Relaxed structures from a DFT study of Ti at the coincidence interface of Rh(111) with Al-terminated α-Al2O3(0001)

They can include metastable forms and reference structures, such as a clean host or a free molecule. Learned potentials proposed many of the starting structures, and made any amorphous part.

A periodic cell (Al32O48Rh84Ti), relaxed in r2SCAN with the first 28 atoms held:
165
Lattice="8.0621 4.6547 0 -8.0621 4.6547 0 0 0 24.9" pbc="T T T"
O 1.308 0.843 20.363
O 2.65 3.04 20.363
O 0.077 3.103 20.363
O -2.723 3.17 20.363
O 5.339 3.17 20.363
O -3.954 5.43 20.363
O -1.381 5.367 20.363
O 4.108 5.43 20.363
O 6.681 5.367 20.363
O 1.308 5.498 20.363
O 2.65 7.694 20.363
O 0.077 7.758 20.363
Al -1.342 2.329 20.955
Al -5.374 4.656 20.955
Al 2.689 4.656 20.955
Al -1.342 6.983 20.955
Rh 0.012 1.549 23.277
Rh 2.687 1.564 23.277
Rh -4.019 3.876 23.277
Rh -1.344 3.892 23.277
Rh 1.336 3.872 23.277
Rh 4.043 3.876 23.277
Rh 6.718 3.892 23.277
Rh -2.695 6.2 23.277
Rh 0.012 6.203 23.277
Rh 2.687 6.219 23.277
Rh 5.367 6.2 23.277
Rh 1.336 8.527 23.277
Rh -1.343 0.788 0.511
Rh -5.373 3.115 0.512
Rh -2.679 3.095 0.511
Rh -0.013 3.098 0.509
Rh 2.688 3.116 0.509
Rh -6.709 5.422 0.509
Rh -4.043 5.426 0.511
Rh -1.344 5.443 0.512
Rh 1.353 5.422 0.511
Rh 4.019 5.427 0.511
Rh -2.677 7.75 0.511
Rh -0.012 7.752 0.511
Rh -4.032 2.327 2.657
Rh -1.343 2.328 2.67
Rh 1.343 2.327 2.653
Rh 4.028 2.329 2.654
Rh -8.06 4.655 2.654
Rh -5.377 4.656 2.67
Rh -2.69 4.655 2.652
Rh -0.002 4.651 2.654
Rh 2.687 4.653 2.67
Rh 5.376 4.656 2.652
Rh -1.344 6.982 2.671
Rh 1.343 6.979 2.652
Rh -0.002 1.549 4.835
Rh -2.689 1.554 4.838
Rh -4.034 3.877 4.837
Rh -1.349 3.881 4.833
Rh 1.342 3.88 4.836
Rh 4.034 3.88 4.832
Rh -5.374 6.206 4.835
Rh -2.689 6.209 4.834
Rh -0.003 6.203 4.834
Rh 2.689 6.205 4.837
Rh -1.341 8.532 4.834
Rh 1.343 8.528 4.833
Rh -1.341 0.775 7.014
Rh -2.707 3.111 7.01
Rh -0.01 3.107 6.995
Rh 2.696 3.109 6.995
Rh 5.389 3.113 7.01
Rh -6.718 5.42 6.995
Rh -4.033 5.433 7.013
Rh -1.361 5.438 7.01
Rh 1.341 5.427 7.013
Rh 4.047 5.442 7.01
Rh 0 7.739 7.009
Rh 2.688 7.736 7.01
Rh 1.342 2.326 9.1
Rh -1.373 2.357 9.127
Rh 4.064 2.368 9.138
Rh -5.388 4.616 9.126
Rh -0.055 4.664 9.136
Rh 2.724 4.663 9.127
Rh 0.017 9.256 9.137
Rh -2.706 4.657 9.181
Rh 5.384 4.667 9.181
Rh -1.346 6.982 9.192
Rh 1.348 6.964 9.18
Rh 4.029 6.98 9.239
Rh -0.107 1.458 11.164
Rh 1.313 4.015 11.163
Rh -5.245 6.158 11.163
Rh -1.373 3.819 11.379
Rh 6.634 3.833 11.385
Rh -6.66 3.883 11.377
Rh -4.026 3.912 11.4
Rh 3.99 3.928 11.379
Rh -2.611 6.157 11.385
Rh 2.649 6.195 11.401
Rh 5.399 6.178 11.401
Rh -0.002 6.297 11.383
Ti 1.343 2.327 12.771
Al -4.031 2.328 13.426
Al -0.001 4.702 13.364
Al -3.989 6.96 13.364
Al -0.04 9.284 13.364
O 6.578 3.848 13.833
O -4.013 4.005 13.832
O -2.59 6.101 13.833
O 5.474 6.128 13.831
O 2.57 6.16 13.831
O 0.043 6.343 13.834
O -6.648 3.843 13.864
O -1.41 3.836 13.862
O 4.027 3.958 13.864
O 0.113 1.579 14.083
O 2.607 1.635 14.083
O 1.312 3.768 14.083
Al -1.343 6.982 14.806
Al -1.357 2.33 14.858
Al -5.369 4.642 14.859
Al 2.696 4.666 14.858
Al 5.371 4.649 15.061
Al -2.68 4.655 15.06
Al 1.341 6.989 15.061
Al 1.344 2.328 15.461
O -1.358 0.869 16.03
O -2.617 3.058 16.004
O -5.37 3.187 16.004
O -4.104 5.372 16.031
O 1.432 5.397 16.03
O 3.957 5.393 16.004
O -1.336 5.533 16.004
O -2.602 7.701 16.004
O -0.091 7.713 16.004
O -0.133 3.056 16.126
O 2.713 3.243 16.126
O -6.609 5.34 16.126
Al -4.03 2.328 16.93
Al -0.007 4.691 16.956
Al -3.996 6.972 16.956
Al -0.026 9.286 16.956
Al 2.698 4.659 17.45
Al -1.343 6.983 17.403
Al -1.351 2.335 17.45
Al -5.376 4.645 17.45
O 0.016 1.439 18.221
O 2.779 1.623 18.221
O -4.008 3.768 18.21
O 4.068 3.776 18.224
O 1.239 3.923 18.221
O 6.799 3.942 18.208
O -1.271 3.962 18.224
O 0.016 6.107 18.208
O -2.781 6.245 18.208
O 5.268 6.244 18.21
O 2.774 6.282 18.21
O 1.237 8.556 18.224
Al 1.345 2.329 19.262
Al -2.686 4.657 19.254
Al 5.377 4.655 19.254
Al 1.344 6.982 19.254
Al -4.03 2.328 19.503
Al 4.034 2.331 19.509
Al -8.059 4.653 19.509
Al -0.002 4.656 19.509

A slab (Al32O48Rh83Ti), relaxed in r2SCAN with the first 28 atoms held:
164
Lattice="8.0621 4.6547 0 -8.0621 4.6547 0 0 0 35.74" pbc="T T F"
O 1.308 0.843 13.251
O 2.65 3.039 13.251
O 0.077 3.103 13.251
O -2.723 3.17 13.251
O 5.34 3.17 13.251
O -3.954 5.43 13.251
O -1.381 5.367 13.251
O 4.108 5.43 13.251
O 6.681 5.367 13.251
O 1.308 5.497 13.251
O 2.65 7.694 13.251
O 0.077 7.757 13.251
Al -1.342 2.328 13.843
Al -5.373 4.655 13.843
Al 2.689 4.655 13.843
Al -1.342 6.983 13.843
Rh 0.012 1.548 16.164
Rh 2.687 1.564 16.164
Rh -4.019 3.876 16.164
Rh -1.344 3.891 16.164
Rh 1.336 3.872 16.164
Rh 4.043 3.876 16.164
Rh 6.718 3.891 16.164
Rh -2.695 6.199 16.164
Rh 0.012 6.203 16.164
Rh 2.687 6.219 16.164
Rh 5.367 6.199 16.164
Rh 1.336 8.527 16.164
Al 0.001 0.001 6.498
Al -4.03 2.328 6.498
Al 4.032 2.328 6.498
Al 0.001 4.655 6.498
O 2.576 1.531 6.705
O 0.039 1.661 6.705
O 1.42 3.792 6.705
O -1.455 3.858 6.705
O 6.607 3.859 6.705
O -3.991 3.988 6.705
O 4.071 3.988 6.705
O -2.611 6.12 6.705
O 5.451 6.12 6.705
O 2.576 6.186 6.705
O 0.04 6.315 6.705
O 1.42 8.447 6.705
Al -1.342 2.328 7.621
Al -5.373 4.655 7.621
Al 2.689 4.655 7.621
Al -1.342 6.983 7.621
Al 1.345 2.328 7.874
Al -2.686 4.655 7.874
Al 5.376 4.655 7.874
Al 1.345 6.983 7.874
O -1.342 0.876 8.883
O -2.6 3.054 8.883
O -0.085 3.055 8.882
O -5.373 3.203 8.882
O 2.689 3.203 8.882
O -6.631 5.381 8.882
O -4.116 5.382 8.882
O 1.431 5.381 8.882
O 3.946 5.382 8.882
O -1.342 5.531 8.882
O -2.6 7.708 8.883
O -0.085 7.71 8.882
Al 0.001 0.001 9.771
Al -4.03 2.328 9.771
Al 4.032 2.328 9.771
Al 0.001 4.655 9.771
Al -1.342 2.328 10.218
Al -5.373 4.655 10.218
Al 2.689 4.655 10.218
Al -1.342 6.983 10.218
O 0.011 1.448 11.089
O 2.774 1.613 11.089
O -4.02 3.776 11.089
O 4.043 3.776 11.089
O -1.257 3.941 11.089
O 1.25 3.923 11.089
O 6.805 3.941 11.089
O 0.011 6.103 11.089
O -2.781 6.25 11.089
O 2.774 6.268 11.089
O 5.281 6.251 11.089
O 1.25 8.578 11.089
Al 1.345 2.328 12.082
Al -2.686 4.655 12.082
Al 5.376 4.655 12.082
Al 1.345 6.983 12.082
Al 0.001 0.001 12.347
Al -4.03 2.328 12.346
Al 4.033 2.328 12.347
Al 0.001 4.655 12.346
Rh -1.344 0.789 18.325
Rh -5.375 3.116 18.323
Rh -2.677 3.094 18.324
Rh -0.014 3.096 18.324
Rh 2.687 3.116 18.323
Rh -6.708 5.421 18.328
Rh -4.045 5.424 18.323
Rh -1.344 5.444 18.328
Rh 1.354 5.421 18.323
Rh 4.017 5.423 18.327
Rh -2.677 7.748 18.323
Rh -0.014 7.751 18.322
Rh -1.347 2.325 20.517
Rh 1.341 2.324 20.492
Rh 4.028 2.325 20.495
Rh -5.375 4.651 20.516
Rh -2.689 4.653 20.492
Rh -0.004 4.652 20.492
Rh 2.682 4.651 20.516
Rh 5.371 4.653 20.492
Rh 8.06 4.653 20.492
Rh -1.347 6.983 20.516
Rh 1.341 6.98 20.494
Rh 4.028 6.979 20.492
Rh -0.005 1.55 22.709
Rh 2.681 1.551 22.708
Rh -4.044 3.881 22.69
Rh -1.347 3.874 22.709
Rh 1.349 3.881 22.691
Rh 4.031 3.877 22.708
Rh -2.692 6.2 22.708
Rh -0.003 6.2 22.708
Rh 2.686 6.206 22.708
Rh 5.373 6.204 22.71
Rh -1.347 8.519 22.69
Rh 1.337 8.532 22.708
Rh -1.347 0.781 24.913
Rh 1.334 0.776 24.914
Rh -2.683 3.095 24.913
Rh -0.011 3.095 24.912
Rh 2.683 3.101 24.916
Rh -4.035 5.426 24.915
Rh -1.347 5.421 24.914
Rh 1.34 5.426 24.915
Rh 4.032 5.43 24.915
Rh -2.69 7.755 24.915
Rh -0.005 7.755 24.915
Rh 2.685 7.755 24.915
Rh -0.018 0.018 27.088
Rh -4.01 2.324 27.087
Rh 1.313 2.324 27.087
Rh -2.68 4.628 27.088
Rh -0.017 4.628 27.087
Rh -5.381 4.652 27.086
Rh 2.684 4.651 27.087
Rh 5.384 4.673 27.087
Rh -4.036 6.978 27.081
Rh -1.348 6.976 27.086
Rh 1.339 6.978 27.081
Ti -1.348 2.323 27.177
Rh -4.032 3.87 29.236
Rh 1.331 3.871 29.238
Rh 4.019 3.868 29.228
Rh 6.712 3.881 29.236
Rh -5.371 6.2 29.228
Rh -2.695 6.212 29.228
Rh -0.003 6.211 29.228
Rh 2.673 6.199 29.228
Rh 1.346 8.522 29.228
Rh -2.685 1.552 29.25
Rh -0.014 1.552 29.251
Rh -1.349 3.865 29.25

A slab (Al32O48Rh84Ti), relaxed in r2SCAN with the first 28 atoms held:
165
Lattice="8.0621 4.6547 0 -8.0621 4.6547 0 0 0 35.74" pbc="T T F"
O 1.308 0.843 13.251
O 2.65 3.039 13.251
O 0.077 3.103 13.251
O -2.723 3.17 13.251
O 5.34 3.17 13.251
O -3.954 5.43 13.251
O -1.381 5.367 13.251
O 4.108 5.43 13.251
O 6.681 5.367 13.251
O 1.308 5.497 13.251
O 2.65 7.694 13.251
O 0.077 7.757 13.251
Al -1.342 2.328 13.843
Al -5.373 4.655 13.843
Al 2.689 4.655 13.843
Al -1.342 6.983 13.843
Rh 0.012 1.548 16.164
Rh 2.687 1.564 16.164
Rh -4.019 3.876 16.164
Rh -1.344 3.891 16.164
Rh 1.336 3.872 16.164
Rh 4.043 3.876 16.164
Rh 6.718 3.891 16.164
Rh -2.695 6.199 16.164
Rh 0.012 6.203 16.164
Rh 2.687 6.219 16.164
Rh 5.367 6.199 16.164
Rh 1.336 8.527 16.164
Ti 1.369 2.43 5.462
Al 3.975 2.344 5.993
Al 4.008 6.993 6.41
O 1.346 3.858 6.585
O -4.034 3.999 6.638
O 2.569 6.175 6.639
O 0.107 1.619 6.695
O -6.674 3.884 6.717
O -1.425 3.881 6.705
O 4.024 3.925 6.704
O 6.583 3.91 6.683
O -2.751 6.141 6.656
O 5.42 6.133 6.657
O -0.005 6.328 6.683
O 2.532 1.644 6.846
Al -0.06 4.743 7.331
Al -0.054 9.26 7.333
Al -1.447 7 7.475
Al -1.399 2.351 7.571
Al -5.364 4.632 7.637
Al 2.725 4.675 7.611
Al 1.333 7.017 7.74
Al 5.321 4.612 7.802
Al -2.744 4.667 7.792
Al 1.398 2.309 8.198
O -1.24 0.842 8.723
O 1.286 5.34 8.672
O -1.29 5.483 8.75
O -5.383 3.18 8.849
O -0.063 3.165 8.785
O -0.077 7.841 8.772
O -2.59 3.028 8.867
O 2.687 3.256 8.931
O -6.709 5.34 8.882
O -4.156 5.361 8.862
O 3.924 5.376 8.855
O -2.585 7.682 8.875
Al -4.003 6.954 9.794
Al 4.014 6.971 9.783
Al 0.001 4.702 9.915
Al 8.052 4.655 9.937
Al -1.377 7.025 10.221
Al -1.4 2.369 10.284
Al -5.348 4.62 10.285
Al 2.753 4.623 10.314
O -0.004 1.491 11.041
O 2.76 1.614 11.048
O -2.776 6.221 11.043
O 0.006 6.15 11.026
O 5.267 6.219 11.047
O 2.75 6.263 11.043
O -3.999 3.749 11.071
O 4.083 3.747 11.085
O 1.249 3.945 11.064
O -1.253 3.968 11.071
O 6.801 3.96 11.075
O 1.247 8.584 11.093
Al 1.349 2.329 12.158
Al -2.69 4.659 12.156
Al 5.375 4.653 12.164
Al 1.346 6.986 12.151
Al -4.03 2.328 12.395
Al 0 4.656 12.438
Al -4.026 6.981 12.395
Al 0.002 9.307 12.445
Rh -1.344 0.787 18.331
Rh -5.374 3.114 18.331
Rh -2.679 3.096 18.331
Rh -0.011 3.098 18.331
Rh 2.688 3.114 18.331
Rh -6.71 5.423 18.331
Rh -4.042 5.425 18.331
Rh -1.343 5.442 18.331
Rh 1.352 5.423 18.331
Rh 4.02 5.425 18.331
Rh -2.679 7.75 18.331
Rh -0.011 7.753 18.331
Rh -1.345 2.326 20.521
Rh 1.342 2.326 20.501
Rh 4.029 2.326 20.502
Rh -5.376 4.654 20.522
Rh -2.689 4.654 20.501
Rh -0.002 4.654 20.502
Rh 2.686 4.654 20.521
Rh 5.373 4.654 20.501
Rh 8.06 4.654 20.502
Rh -1.345 6.981 20.521
Rh 1.342 6.981 20.501
Rh 4.029 6.981 20.502
Rh -0.001 1.55 22.711
Rh 2.686 1.551 22.711
Rh -4.032 3.878 22.711
Rh -1.345 3.879 22.711
Rh 1.342 3.878 22.712
Rh 4.03 3.878 22.711
Rh 6.717 3.879 22.711
Rh -2.69 6.205 22.712
Rh -0.001 6.205 22.711
Rh 2.686 6.206 22.711
Rh 5.373 6.205 22.712
Rh 1.341 8.532 22.712
Rh 1.343 0.775 24.916
Rh -2.688 3.102 24.916
Rh -0.001 3.102 24.916
Rh 2.686 3.103 24.916
Rh 5.374 3.102 24.916
Rh -4.032 5.43 24.916
Rh -1.345 5.43 24.916
Rh 1.343 5.43 24.916
Rh 4.03 5.43 24.916
Rh 6.717 5.43 24.916
Rh -0.001 7.757 24.916
Rh 2.686 7.757 24.916
Rh -1.345 2.326 27.098
Rh 1.342 2.326 27.092
Rh 4.029 2.326 27.092
Rh -5.376 4.654 27.098
Rh -2.689 4.654 27.092
Rh -0.002 4.654 27.092
Rh 2.686 4.654 27.098
Rh 5.373 4.654 27.092
Rh 8.06 4.653 27.092
Rh -1.345 6.981 27.098
Rh 1.342 6.981 27.092
Rh 4.029 6.981 27.092
Rh -0.004 1.549 29.246
Rh 2.683 1.55 29.246
Rh -4.035 3.877 29.246
Rh -1.347 3.877 29.246
Rh 1.34 3.877 29.246
Rh 4.027 3.877 29.246
Rh 6.715 3.877 29.246
Rh -2.691 6.204 29.246
Rh -0.004 6.204 29.246
Rh 2.684 6.204 29.246
Rh 5.371 6.204 29.246
Rh 1.34 8.531 29.246

A slab (Al32O48Rh84Ti), relaxed in r2SCAN with the first 28 atoms held:
165
Lattice="8.0621 4.6547 0 -8.0621 4.6547 0 0 0 35.74" pbc="T T F"
O 1.308 0.843 13.251
O 2.65 3.039 13.251
O 0.077 3.103 13.251
O -2.723 3.17 13.251
O 5.34 3.17 13.251
O -3.954 5.43 13.251
O -1.381 5.367 13.251
O 4.108 5.43 13.251
O 6.681 5.367 13.251
O 1.308 5.497 13.251
O 2.65 7.694 13.251
O 0.077 7.757 13.251
Al -1.342 2.328 13.843
Al -5.373 4.655 13.843
Al 2.689 4.655 13.843
Al -1.342 6.983 13.843
Rh 0.012 1.548 16.164
Rh 2.687 1.564 16.164
Rh -4.019 3.876 16.164
Rh -1.344 3.891 16.164
Rh 1.336 3.872 16.164
Rh 4.043 3.876 16.164
Rh 6.718 3.891 16.164
Rh -2.695 6.199 16.164
Rh 0.012 6.203 16.164
Rh 2.687 6.219 16.164
Rh 5.367 6.199 16.164
Rh 1.336 8.527 16.164
Al 0.001 0.001 6.5
Al -4.03 2.328 6.5
Al 4.032 2.328 6.5
Al 0.001 4.655 6.5
O 2.576 1.531 6.708
O 0.04 1.661 6.708
O 1.42 3.793 6.708
O -1.455 3.859 6.708
O 6.607 3.859 6.708
O -3.991 3.988 6.708
O 4.071 3.988 6.708
O -2.611 6.12 6.708
O 5.451 6.12 6.708
O 2.576 6.186 6.708
O 0.04 6.315 6.708
O 1.42 8.447 6.708
Al -1.342 2.328 7.623
Al -5.373 4.655 7.623
Al 2.689 4.655 7.623
Al -1.342 6.983 7.623
Al 1.345 2.328 7.877
Al -2.686 4.655 7.877
Al 5.376 4.655 7.877
Al 1.345 6.983 7.877
O -1.342 0.876 8.885
O -2.6 3.054 8.885
O -0.085 3.055 8.885
O -5.373 3.203 8.885
O 2.689 3.203 8.885
O -6.631 5.381 8.885
O -4.116 5.382 8.885
O 1.431 5.381 8.885
O 3.946 5.382 8.885
O -1.342 5.531 8.885
O -2.6 7.708 8.885
O -0.085 7.709 8.885
Al 0.001 0.001 9.773
Al -4.03 2.328 9.773
Al 4.032 2.328 9.773
Al 0.001 4.655 9.773
Al -1.342 2.328 10.22
Al -5.373 4.655 10.22
Al 2.689 4.655 10.22
Al -1.342 6.983 10.22
O 0.011 1.448 11.09
O 2.774 1.613 11.091
O -4.02 3.776 11.091
O 4.042 3.776 11.091
O -1.257 3.94 11.091
O 1.25 3.923 11.091
O 6.805 3.94 11.091
O 0.011 6.103 11.09
O -2.781 6.251 11.091
O 2.774 6.268 11.091
O 5.281 6.251 11.091
O 1.25 8.578 11.091
Al 1.345 2.328 12.083
Al -2.686 4.655 12.083
Al 5.376 4.656 12.083
Al 1.345 6.983 12.083
Al 0.001 0.001 12.347
Al -4.03 2.328 12.347
Al 4.033 2.328 12.347
Al 0.001 4.655 12.347
Rh -1.343 0.789 18.322
Rh -5.374 3.116 18.325
Rh -2.678 3.095 18.326
Rh -0.013 3.097 18.325
Rh 2.687 3.115 18.326
Rh -6.709 5.421 18.322
Rh -4.044 5.425 18.326
Rh -1.343 5.443 18.326
Rh 1.353 5.423 18.326
Rh 4.019 5.425 18.326
Rh -2.678 7.749 18.325
Rh -0.013 7.753 18.321
Rh -1.345 2.326 20.514
Rh 1.342 2.326 20.497
Rh 4.03 2.326 20.497
Rh -5.376 4.654 20.514
Rh -2.689 4.654 20.495
Rh -0.002 4.654 20.497
Rh 2.686 4.654 20.513
Rh 5.374 4.654 20.497
Rh 8.061 4.654 20.498
Rh -1.345 6.982 20.514
Rh 1.342 6.982 20.497
Rh 4.029 6.981 20.497
Rh 2.682 1.549 22.705
Rh -0.001 1.55 22.706
Rh -4.03 3.876 22.709
Rh -1.344 3.881 22.709
Rh 1.341 3.881 22.709
Rh 4.028 3.876 22.709
Rh 6.717 3.878 22.706
Rh -2.691 6.205 22.709
Rh -0.001 6.209 22.705
Rh 2.689 6.205 22.709
Rh 5.377 6.204 22.705
Rh 1.342 8.533 22.706
Rh 1.344 0.776 24.911
Rh -2.698 3.106 24.903
Rh -0.002 3.099 24.913
Rh 2.695 3.107 24.903
Rh 5.376 3.104 24.914
Rh -4.025 5.435 24.903
Rh -1.345 5.42 24.904
Rh 1.341 5.419 24.903
Rh 4.02 5.434 24.904
Rh 6.714 5.431 24.912
Rh -0.002 7.754 24.912
Rh 2.682 7.759 24.913
Rh -1.354 2.321 27.081
Rh 1.348 2.32 27.077
Rh 4.029 2.326 27.094
Rh -5.378 4.662 27.083
Rh -2.691 4.653 27.094
Rh -0.003 4.651 27.095
Rh 2.684 4.652 27.1
Rh 5.371 4.662 27.076
Rh 8.058 4.652 27.092
Rh -1.338 6.975 27.082
Rh 1.333 6.976 27.076
Rh 4.027 6.982 27.095
Rh -0.005 1.634 29.309
Rh 2.688 1.552 29.255
Rh 6.639 3.834 29.309
Rh -4.023 3.875 29.253
Rh -1.355 3.887 29.252
Rh 1.344 3.888 29.254
Rh 4.013 3.874 29.254
Rh -2.7 6.194 29.254
Rh -0.006 6.195 29.254
Rh 2.689 6.193 29.253
Rh 5.362 6.207 29.254
Rh 1.412 8.487 29.309
Ti 8.056 4.651 30.903

A slab (Al32O48Rh84Ti), relaxed in r2SCAN with the first 28 atoms held:
165
Lattice="8.0621 4.6547 0 -8.0621 4.6547 0 0 0 35.74" pbc="T T F"
O 1.308 0.843 13.251
O 2.65 3.039 13.251
O 0.077 3.103 13.251
O -2.723 3.17 13.251
O 5.34 3.17 13.251
O -3.954 5.43 13.251
O -1.381 5.367 13.251
O 4.108 5.43 13.251
O 6.681 5.367 13.251
O 1.308 5.497 13.251
O 2.65 7.694 13.251
O 0.077 7.757 13.251
Al -1.342 2.328 13.843
Al -5.373 4.655 13.843
Al 2.689 4.655 13.843
Al -1.342 6.983 13.843
Rh 0.012 1.548 16.164
Rh 2.687 1.564 16.164
Rh -4.019 3.876 16.164
Rh -1.344 3.891 16.164
Rh 1.336 3.872 16.164
Rh 4.043 3.876 16.164
Rh 6.718 3.891 16.164
Rh -2.695 6.199 16.164
Rh 0.012 6.203 16.164
Rh 2.687 6.219 16.164
Rh 5.367 6.199 16.164
Rh 1.336 8.527 16.164
Al 0.001 0.001 6.5
Al -4.03 2.328 6.5
Al 4.032 2.328 6.5
Al 0.001 4.656 6.5
O 2.576 1.531 6.708
O 0.039 1.661 6.708
O 1.419 3.793 6.708
O -1.455 3.859 6.708
O 6.607 3.859 6.708
O -3.992 3.988 6.708
O 4.07 3.988 6.708
O -2.612 6.12 6.708
O 5.45 6.12 6.708
O 2.576 6.186 6.708
O 0.039 6.315 6.708
O 1.419 8.447 6.708
Al -1.343 2.328 7.623
Al -5.373 4.655 7.623
Al 2.688 4.655 7.623
Al -1.343 6.983 7.623
Al 1.345 2.328 7.877
Al -2.686 4.655 7.877
Al 5.376 4.655 7.877
Al 1.345 6.983 7.877
O -1.342 0.876 8.885
O -2.6 3.054 8.885
O -0.085 3.055 8.885
O -5.373 3.203 8.885
O 2.689 3.203 8.885
O -6.631 5.381 8.885
O -4.116 5.382 8.885
O 1.431 5.381 8.885
O 3.946 5.382 8.885
O -1.342 5.531 8.885
O -2.6 7.708 8.885
O -0.085 7.709 8.885
Al 0.001 0.001 9.773
Al -4.03 2.328 9.773
Al 4.032 2.328 9.773
Al 0.001 4.655 9.773
Al -1.342 2.328 10.22
Al -5.373 4.655 10.22
Al 2.689 4.655 10.22
Al -1.342 6.983 10.22
O 0.011 1.448 11.09
O 2.774 1.613 11.091
O -4.02 3.776 11.091
O 4.042 3.776 11.091
O -1.257 3.94 11.091
O 1.25 3.923 11.09
O 6.805 3.94 11.091
O 0.011 6.103 11.091
O -2.781 6.251 11.091
O 2.774 6.268 11.091
O 5.281 6.251 11.091
O 1.25 8.578 11.091
Al 1.345 2.328 12.083
Al -2.686 4.655 12.083
Al 5.376 4.656 12.083
Al 1.345 6.983 12.083
Al 0.001 0.001 12.347
Al -4.03 2.328 12.347
Al 4.032 2.328 12.347
Al 0.001 4.655 12.347
Rh -1.343 0.789 18.326
Rh -5.375 3.116 18.327
Rh -2.677 3.095 18.326
Rh -0.014 3.097 18.317
Rh 2.687 3.116 18.326
Rh -6.708 5.423 18.326
Rh -4.044 5.425 18.325
Rh -1.342 5.443 18.326
Rh 1.353 5.422 18.326
Rh 4.018 5.425 18.325
Rh -2.678 7.75 18.327
Rh -0.013 7.753 18.325
Rh -0.001 0 20.497
Rh -1.344 2.328 20.517
Rh 1.342 2.328 20.499
Rh 4.03 2.326 20.497
Rh -5.375 4.654 20.514
Rh -2.688 4.654 20.496
Rh -0.001 4.653 20.5
Rh 2.686 4.654 20.513
Rh 5.373 4.654 20.496
Rh -1.345 6.982 20.514
Rh 1.342 6.982 20.496
Rh 4.03 6.981 20.497
Rh -0.001 1.554 22.706
Rh -6.718 3.882 22.708
Rh -4.03 3.876 22.708
Rh -1.343 3.878 22.706
Rh 1.341 3.878 22.707
Rh 4.028 3.877 22.707
Rh 6.717 3.882 22.708
Rh -5.372 6.205 22.708
Rh -2.685 6.205 22.708
Rh -0.001 6.21 22.708
Rh 2.684 6.205 22.707
Rh 5.371 6.204 22.709
Rh 1.338 0.772 24.911
Rh -5.376 3.103 24.916
Rh -2.689 3.108 24.91
Rh -0.002 3.103 24.919
Rh 2.687 3.109 24.91
Rh 5.374 3.103 24.916
Rh -4.05 5.44 24.895
Rh -1.35 5.428 24.911
Rh 1.348 5.428 24.91
Rh 4.046 5.439 24.894
Rh 6.722 5.427 24.91
Rh -0.002 7.738 24.895
Rh -4.025 2.328 27.097
Rh -1.338 2.331 27.094
Rh 1.333 2.331 27.09
Rh 4.02 2.329 27.097
Rh -0.002 4.645 27.091
Rh -5.383 4.66 27.103
Rh -2.706 4.663 27.058
Rh 2.7 4.662 27.065
Rh 5.378 4.661 27.097
Rh -1.344 6.973 27.103
Rh 1.339 6.973 27.097
Rh -0.003 9.29 27.059
Rh -4.038 3.884 29.246
Rh 4.028 3.884 29.246
Rh -2.699 6.202 29.245
Rh 2.69 6.202 29.246
Rh -1.343 8.526 29.246
Rh 1.334 8.526 29.245
Rh -0.006 1.48 29.342
Rh -1.409 3.91 29.342
Rh 1.399 3.911 29.343
Rh -5.367 6.196 29.264
Rh -0.006 6.219 29.264
Rh 5.356 6.196 29.266
Ti -0.002 3.103 30.951
